Relaxed surfaces of Ag42Rb5 (Cmmm)

Miller indices refer to the conventional cell with roughly a = 8.2 Å, b = 5.7 Å, c = 49.8 Å. A slab's termination, or an adsorbate's site, needn't be the most stable one. Unless it was free, the lattice is the bulk crystal's, which may come from another functional.

A (001) slab with Rb beyond the crystal's formula (42 Ag and 6 Rb atoms), relaxed in r2SCAN+rVV10:
48
Lattice="4.9854 0 0 -1.6813 4.6934 0 0 0 65.7537" pbc="T T F"
Rb 0 0 7.991
Rb 1.652 2.347 11.895
Rb 0 0 16.009
Ag 2.493 0 18.513
Ag -0.841 2.347 18.513
Ag 1.652 2.347 19.829
Ag 0 0 19.856
Ag 2.493 0 21.351
Ag -0.841 2.347 21.351
Ag 0 0 22.768
Ag 1.652 2.347 22.761
Ag 2.493 0 24.223
Ag -0.841 2.347 24.223
Ag 0 0 25.658
Ag 1.652 2.347 25.657
Ag 2.493 0 27.106
Ag -0.841 2.347 27.106
Ag 0 0 28.546
Ag 1.652 2.347 28.547
Ag 2.493 0 29.992
Ag -0.841 2.347 29.992
Ag 0 0 31.435
Ag 1.652 2.347 31.435
Ag 2.493 0 32.877
Ag -0.841 2.347 32.877
Ag 0 0 34.318
Ag 1.652 2.347 34.318
Ag 2.493 0 35.762
Ag -0.841 2.347 35.762
Ag 0 0 37.207
Ag 1.652 2.347 37.207
Ag 2.493 0 38.648
Ag -0.841 2.347 38.648
Ag 0 0 40.096
Ag 1.652 2.347 40.096
Ag 2.493 0 41.531
Ag -0.841 2.347 41.531
Ag 0 0 42.985
Ag 1.652 2.347 42.993
Ag 2.493 0 44.402
Ag -0.841 2.347 44.402
Ag 0 0 45.897
Ag 1.652 2.347 45.924
Ag 2.493 0 47.24
Ag -0.841 2.347 47.24
Rb 0 0 49.745
Rb 1.652 2.347 53.859
Rb 0 0 57.762

A (001) slab with Rb3 beyond the crystal's formula (42 Ag and 8 Rb atoms), relaxed in r2SCAN+rVV10:
50
Lattice="4.9854 0 0 -1.6813 4.6934 0 0 0 73.6837" pbc="T T F"
Rb 1.652 2.347 7.986
Rb 0 0 11.897
Rb 1.652 2.347 15.878
Rb 0 0 19.977
Ag 2.493 0 22.478
Ag -0.841 2.347 22.478
Ag 0 0 23.821
Ag 1.652 2.347 23.795
Ag 2.493 0 25.317
Ag -0.841 2.347 25.317
Ag 0 0 26.733
Ag 1.652 2.347 26.726
Ag 2.493 0 28.188
Ag -0.841 2.347 28.188
Ag 0 0 29.623
Ag 1.652 2.347 29.622
Ag 2.493 0 31.071
Ag -0.841 2.347 31.071
Ag 0 0 32.511
Ag 1.652 2.347 32.512
Ag 2.493 0 33.957
Ag -0.841 2.347 33.957
Ag 0 0 35.4
Ag 1.652 2.347 35.4
Ag 2.493 0 36.842
Ag -0.841 2.347 36.842
Ag 0 0 38.283
Ag 1.652 2.347 38.283
Ag 2.493 0 39.727
Ag -0.841 2.347 39.727
Ag 0 0 41.172
Ag 1.652 2.347 41.172
Ag 2.493 0 42.613
Ag -0.841 2.347 42.613
Ag 0 0 44.061
Ag 1.652 2.347 44.061
Ag 2.493 0 45.496
Ag -0.841 2.347 45.496
Ag 0 0 46.95
Ag 1.652 2.347 46.958
Ag 2.493 0 48.367
Ag -0.841 2.347 48.367
Ag 0 0 49.862
Ag 1.652 2.347 49.889
Ag 2.493 0 51.206
Ag -0.841 2.347 51.206
Rb 0 0 53.707
Rb 1.652 2.347 57.806
Rb 0 0 61.787
Rb 1.652 2.347 65.697

A (001) slab (84 Ag and 10 Rb atoms), relaxed in r2SCAN+rVV10:
94
Lattice="4.9854 0 0 -1.6228 9.3867 0 0 0 65.7537" pbc="T T F"
Rb 0 0 8.095
Rb 2.996 2.404 11.851
Rb 0.367 6.983 11.851
Rb 0 0 15.981
Rb 1.681 4.693 16.014
Ag 2.493 0 18.498
Ag 0.839 2.345 18.502
Ag -0.811 4.693 18.506
Ag 2.524 7.042 18.502
Ag 0 0 19.843
Ag 3.332 2.346 19.817
Ag 1.681 4.693 19.845
Ag 0.031 7.041 19.817
Ag 2.493 0 21.339
Ag 0.84 2.346 21.341
Ag -0.811 4.693 21.343
Ag 2.523 7.04 21.341
Ag 0 0 22.758
Ag 3.333 2.346 22.751
Ag 1.681 4.693 22.759
Ag 0.03 7.04 22.751
Ag 2.493 0 24.214
Ag 0.841 2.347 24.215
Ag -0.811 4.693 24.216
Ag 2.522 7.04 24.215
Ag 0 0 25.651
Ag 3.333 2.347 25.651
Ag 1.681 4.693 25.651
Ag 0.029 7.04 25.651
Ag 2.493 0 27.099
Ag 0.84 2.347 27.1
Ag -0.811 4.693 27.1
Ag 2.522 7.04 27.1
Ag 0 0 28.545
Ag 3.333 2.347 28.545
Ag 1.681 4.693 28.544
Ag 0.029 7.04 28.545
Ag 2.493 0 29.99
Ag 0.841 2.347 29.99
Ag -0.811 4.693 29.99
Ag 2.522 7.04 29.99
Ag 0 0 31.432
Ag 3.333 2.347 31.432
Ag 1.681 4.693 31.432
Ag 0.029 7.04 31.432
Ag 2.493 0 32.877
Ag 0.841 2.347 32.877
Ag -0.811 4.693 32.877
Ag 2.522 7.04 32.877
Ag 0 0 34.322
Ag 3.333 2.347 34.322
Ag 1.681 4.693 34.322
Ag 0.029 7.04 34.322
Ag 2.493 0 35.763
Ag 0.841 2.347 35.763
Ag -0.811 4.693 35.764
Ag 2.522 7.04 35.763
Ag 0 0 37.209
Ag 3.334 2.347 37.209
Ag 1.681 4.693 37.209
Ag 0.029 7.04 37.209
Ag 2.493 0 38.654
Ag 0.841 2.347 38.654
Ag -0.811 4.693 38.654
Ag 2.522 7.04 38.654
Ag 0 0 40.103
Ag 3.333 2.347 40.103
Ag 1.681 4.693 40.102
Ag 0.029 7.04 40.103
Ag 2.493 0 41.538
Ag 0.841 2.347 41.538
Ag -0.811 4.693 41.539
Ag 2.522 7.04 41.538
Ag 0 0 42.995
Ag 3.334 2.347 43.002
Ag 1.681 4.693 42.996
Ag 0.029 7.04 43.002
Ag 2.493 0 44.411
Ag 0.841 2.347 44.412
Ag -0.811 4.693 44.414
Ag 2.521 7.04 44.412
Ag 0 0 45.909
Ag 3.335 2.347 45.937
Ag 1.681 4.693 45.91
Ag 0.028 7.039 45.937
Ag 2.493 0 47.248
Ag 0.843 2.348 47.252
Ag -0.811 4.693 47.256
Ag 2.52 7.038 47.252
Rb 0 0 49.739
Rb 1.681 4.693 49.772
Rb 3.671 2.289 53.903
Rb -0.308 7.097 53.903
Rb 1.681 4.693 57.659

A (001) slab with Rb5 beyond the crystal's formula (42 Ag and 10 Rb atoms), relaxed in r2SCAN+rVV10:
52
Lattice="4.9854 0 0 -1.6813 4.6934 0 0 0 81.8761" pbc="T T F"
Rb 0 0 8.068
Rb 1.652 2.347 12.026
Rb 0 0 16.009
Rb 1.652 2.347 19.989
Rb 0 0 24.087
Ag 2.493 0 26.584
Ag -0.841 2.347 26.584
Ag 0 0 27.925
Ag 1.652 2.347 27.897
Ag 2.493 0 29.421
Ag -0.841 2.347 29.421
Ag 0 0 30.837
Ag 1.652 2.347 30.829
Ag 2.493 0 32.289
Ag -0.841 2.347 32.289
Ag 0 0 33.725
Ag 1.652 2.347 33.724
Ag 2.493 0 35.17
Ag -0.841 2.347 35.17
Ag 0 0 36.612
Ag 1.652 2.347 36.612
Ag 2.493 0 38.055
Ag -0.841 2.347 38.055
Ag 0 0 39.496
Ag 1.652 2.347 39.496
Ag 2.493 0 40.938
Ag -0.841 2.347 40.938
Ag 0 0 42.38
Ag 1.652 2.347 42.38
Ag 2.493 0 43.821
Ag -0.841 2.347 43.821
Ag 0 0 45.264
Ag 1.652 2.347 45.264
Ag 2.493 0 46.706
Ag -0.841 2.347 46.706
Ag 0 0 48.151
Ag 1.652 2.347 48.152
Ag 2.493 0 49.588
Ag -0.841 2.347 49.588
Ag 0 0 51.039
Ag 1.652 2.347 51.047
Ag 2.493 0 52.455
Ag -0.841 2.347 52.455
Ag 0 0 53.951
Ag 1.652 2.347 53.979
Ag 2.493 0 55.292
Ag -0.841 2.347 55.292
Rb 0 0 57.789
Rb 1.652 2.347 61.888
Rb 0 0 65.867
Rb 1.652 2.347 69.85
Rb 0 0 73.808

A (001) slab with Rb8 beyond the crystal's formula (84 Ag and 18 Rb atoms), relaxed in r2SCAN+rVV10:
102
Lattice="4.9854 0 0 -1.6228 9.3867 0 0 0 81.8761" pbc="T T F"
Rb 0 0 8.389
Rb 2.96 2.443 12.047
Rb 0.403 6.943 12.047
Rb 0 0 15.901
Rb 1.681 4.693 16.12
Rb 3.403 2.309 19.972
Rb -0.041 7.078 19.972
Rb 0 0 24.071
Rb 1.681 4.693 24.06
Ag 2.493 0 26.564
Ag 0.841 2.347 26.563
Ag -0.811 4.693 26.561
Ag 2.521 7.039 26.563
Ag 0 0 27.905
Ag 3.334 2.347 27.877
Ag 1.681 4.693 27.905
Ag 0.029 7.04 27.877
Ag 2.493 0 29.402
Ag 0.841 2.347 29.401
Ag -0.811 4.693 29.401
Ag 2.522 7.04 29.401
Ag 0 0 30.819
Ag 3.334 2.347 30.812
Ag 1.681 4.693 30.819
Ag 0.029 7.04 30.812
Ag 2.493 0 32.276
Ag 0.841 2.347 32.275
Ag -0.811 4.693 32.275
Ag 2.522 7.04 32.275
Ag 0 0 33.712
Ag 3.333 2.347 33.712
Ag 1.681 4.693 33.712
Ag 0.029 7.04 33.712
Ag 2.493 0 35.16
Ag 0.841 2.347 35.16
Ag -0.811 4.693 35.16
Ag 2.522 7.04 35.16
Ag 0 0 36.606
Ag 3.333 2.347 36.606
Ag 1.681 4.693 36.606
Ag 0.029 7.04 36.606
Ag 2.493 0 38.051
Ag 0.841 2.347 38.051
Ag -0.811 4.693 38.051
Ag 2.522 7.04 38.051
Ag 0 0 39.493
Ag 3.333 2.347 39.493
Ag 1.681 4.693 39.493
Ag 0.029 7.04 39.493
Ag 2.493 0 40.938
Ag 0.841 2.347 40.938
Ag -0.811 4.693 40.938
Ag 2.522 7.04 40.938
Ag 0 0 42.383
Ag 3.333 2.347 42.383
Ag 1.681 4.693 42.383
Ag 0.029 7.04 42.383
Ag 2.493 0 43.825
Ag 0.841 2.347 43.825
Ag -0.811 4.693 43.825
Ag 2.522 7.04 43.825
Ag 0 0 45.27
Ag 3.333 2.347 45.27
Ag 1.681 4.693 45.27
Ag 0.029 7.04 45.27
Ag 2.493 0 46.716
Ag 0.841 2.347 46.716
Ag -0.811 4.693 46.716
Ag 2.522 7.04 46.716
Ag 0 0 48.164
Ag 3.333 2.347 48.165
Ag 1.681 4.693 48.164
Ag 0.029 7.04 48.165
Ag 2.493 0 49.6
Ag 0.841 2.347 49.601
Ag -0.811 4.693 49.601
Ag 2.522 7.04 49.601
Ag 0 0 51.057
Ag 3.334 2.347 51.064
Ag 1.681 4.693 51.057
Ag 0.029 7.04 51.064
Ag 2.493 0 52.474
Ag 0.841 2.347 52.475
Ag -0.811 4.693 52.475
Ag 2.522 7.04 52.475
Ag 0 0 53.971
Ag 3.334 2.347 53.999
Ag 1.681 4.693 53.971
Ag 0.029 7.04 53.999
Ag 2.493 0 55.312
Ag 0.841 2.347 55.313
Ag -0.811 4.693 55.315
Ag 2.521 7.039 55.313
Rb 0 0 57.805
Rb 1.681 4.693 57.816
Rb 3.403 2.309 61.904
Rb -0.041 7.078 61.904
Rb 1.681 4.693 65.757
Rb 0 0 65.975
Rb 2.96 2.443 69.829
Rb 0.403 6.943 69.829
Rb 0 0 73.487

A (001) slab with Rb4 beyond the crystal's formula (84 Ag and 14 Rb atoms), relaxed in r2SCAN+rVV10:
98
Lattice="4.9854 0 0 -1.6228 9.3867 0 0 0 73.6837" pbc="T T F"
Rb 3.333 2.347 8.186
Rb 1.306 4.784 11.866
Rb -1.247 9.296 11.866
Rb 3.333 2.347 15.741
Rb 0.029 7.04 15.972
Rb 4.96 0.021 19.969
Rb 1.707 4.672 19.969
Ag 0.841 2.347 22.469
Ag -0.806 4.695 22.468
Ag 2.522 7.04 22.467
Ag 0.864 9.386 22.468
Ag 4.982 0 23.81
Ag 3.333 2.347 23.781
Ag 1.685 4.694 23.81
Ag 0.029 7.04 23.784
Ag 2.491 0 25.306
Ag 0.841 2.347 25.306
Ag -0.81 4.693 25.306
Ag 2.522 7.04 25.307
Ag 4.985 0 26.724
Ag 3.333 2.347 26.717
Ag 1.682 4.693 26.724
Ag 0.029 7.04 26.717
Ag 2.493 0 28.18
Ag 0.841 2.347 28.18
Ag -0.811 4.693 28.18
Ag 2.522 7.04 28.181
Ag 0 0 29.617
Ag 3.333 2.347 29.616
Ag 1.681 4.693 29.617
Ag 0.029 7.04 29.616
Ag 2.493 0 31.064
Ag 0.841 2.347 31.064
Ag -0.811 4.693 31.064
Ag 2.522 7.04 31.065
Ag 0 0 32.51
Ag 3.333 2.347 32.511
Ag 1.681 4.693 32.51
Ag 0.029 7.04 32.51
Ag 2.493 0 33.955
Ag 0.841 2.347 33.955
Ag -0.811 4.693 33.955
Ag 2.522 7.04 33.956
Ag 0 0 35.397
Ag 3.333 2.347 35.397
Ag 1.681 4.693 35.397
Ag 0.029 7.04 35.397
Ag 2.493 0 36.842
Ag 0.841 2.347 36.842
Ag -0.811 4.693 36.842
Ag 2.522 7.04 36.842
Ag 0 0 38.287
Ag 3.333 2.347 38.287
Ag 1.681 4.693 38.287
Ag 0.029 7.04 38.286
Ag 2.493 0 39.728
Ag 0.841 2.347 39.728
Ag -0.811 4.693 39.728
Ag 2.522 7.04 39.729
Ag 0 0 41.174
Ag 3.333 2.347 41.173
Ag 1.681 4.693 41.174
Ag 0.029 7.04 41.173
Ag 2.493 0 42.619
Ag 0.841 2.347 42.619
Ag -0.811 4.693 42.619
Ag 2.522 7.04 42.619
Ag 0 0 44.067
Ag 3.333 2.347 44.067
Ag 1.681 4.693 44.067
Ag 0.029 7.04 44.068
Ag 2.493 0 45.504
Ag 0.841 2.347 45.503
Ag -0.812 4.693 45.504
Ag 2.522 7.04 45.504
Ag 0.001 0 46.96
Ag 3.333 2.347 46.966
Ag 1.681 4.693 46.96
Ag 0.029 7.04 46.967
Ag 2.494 0 48.377
Ag 0.841 2.347 48.377
Ag 4.173 4.694 48.377
Ag 2.522 7.04 48.377
Ag 0.003 0 49.874
Ag 3.333 2.347 49.9
Ag 1.678 4.693 49.874
Ag 0.029 7.04 49.903
Ag 2.498 0.001 51.216
Ag 0.841 2.347 51.217
Ag 4.168 4.692 51.216
Ag 2.522 7.04 51.215
Rb 1.656 4.714 53.715
Rb -1.597 9.366 53.715
Rb 3.333 2.347 57.712
Rb 0.029 7.04 57.943
Rb 4.61 0.091 61.818
Rb 2.057 4.602 61.818
Rb 0.029 7.04 65.497
